Relaxed structures from a DFT study of the aqueous cleavage of the Ge-O bond of Ge(GeH3)3-OH (a cluster model of germanium) by HF with H3O⁺; 3 further explicit waters, its parts already together

They can include metastable forms and fragments. Learned potentials proposed many of the starting structures.

The reactants' complex (1 F, 4 Ge, 20 H and 5 O atoms, charge +1, singlet), relaxed in B3LYP-D4 in a continuum of water:
30
pbc="F F F"
Ge -0.662 2.407 -2.087
Ge -0.363 1.478 0.158
Ge -1.57 2.605 1.958
Ge 1.887 0.722 0.752
O -1.387 -0.171 0.028
F 0.327 -3.034 2.452
O 1.419 -3.03 0.31
O 1.435 -0.439 -3.136
O -1.701 -1.242 2.334
O -0.18 -1.856 -1.526
H 0.705 2.826 -2.655
H -1.591 3.633 -2.023
H -1.291 1.328 -2.986
H -3.055 2.744 1.577
H -0.951 4.001 2.155
H -1.443 1.795 3.263
H 1.821 -0.105 2.048
H 2.496 -0.137 -0.371
H 2.769 1.965 0.979
H -0.965 -0.851 -0.599
H -0.965 -1.882 2.462
H 0.799 -3.02 1.536
H 2.21 -2.467 0.339
H 0.833 -2.623 -0.384
H 0.95 0.138 -3.747
H 1.902 0.172 -2.542
H -1.555 -0.543 2.993
H -1.52 -0.621 0.942
H -0.738 -2.448 -2.056
H 0.386 -1.346 -2.171

The products' complex (1 F, 4 Ge, 20 H and 5 O atoms, charge +1, singlet), relaxed in B3LYP-D4 in a continuum of water:
30
pbc="F F F"
Ge 1.817 -1.34 0.438
Ge 0.4 -0.865 -1.503
Ge 0.16 -2.742 -3.055
Ge 0.638 1.324 -2.572
O -0.718 2.179 1.969
F -1.321 -0.771 -0.763
O -1.563 -1.946 1.733
O -0.912 0.085 3.394
O -2.179 1.731 -0.094
O 1.749 2.497 1.219
H 3.284 -1.145 0.009
H 1.487 -0.393 1.601
H 1.602 -2.798 0.886
H -0.873 -2.401 -4.146
H -0.3 -3.991 -2.28
H 1.528 -3.015 -3.707
H 0.724 2.456 -1.532
H 1.926 1.305 -3.416
H -0.578 1.573 -3.485
H -1.288 2.028 1.128
H 0.252 2.286 1.678
H -0.885 -2.64 1.753
H -1.512 -1.578 0.827
H -1.155 -0.684 2.81
H -1.632 0.162 4.04
H -0.798 1.328 2.557
H -1.97 2.327 -0.832
H -1.923 0.837 -0.406
H 1.767 2.463 0.248
H 2.272 1.729 1.5

An intermediate (1 F, 4 Ge, 20 H and 5 O atoms, charge +1, singlet), relaxed in B3LYP-D4 in a continuum of water:
30
pbc="F F F"
Ge 0.615 0.957 3.622
Ge -0.073 0.379 1.35
Ge 0.215 2.119 -0.345
Ge -0.301 -2.004 0.855
O 2.346 -0.136 1.082
F -1.983 0.724 1.591
O -3.363 0.417 -0.492
O -2.228 -1.049 -2.079
O 2.54 -0.93 -1.546
O 0.182 -0.393 -2.956
H 1.005 -0.315 4.401
H 1.834 1.9 3.571
H -0.539 1.666 4.36
H 1.519 1.935 -1.139
H 0.261 3.483 0.376
H -0.983 2.121 -1.313
H 0.306 -2.374 -0.508
H -1.796 -2.38 0.861
H 0.422 -2.806 1.956
H 2.487 -0.394 0.139
H -2.817 0.552 0.354
H -2.808 -0.238 -1.202
H -3.472 1.291 -0.906
H 0.226 0.552 -3.164
H -2.173 -1.946 -1.713
H -1.293 -0.793 -2.343
H 3.29 -0.538 -2.023
H 2.704 -1.887 -1.571
H 2.882 0.662 1.21
H 0.994 -0.576 -2.427
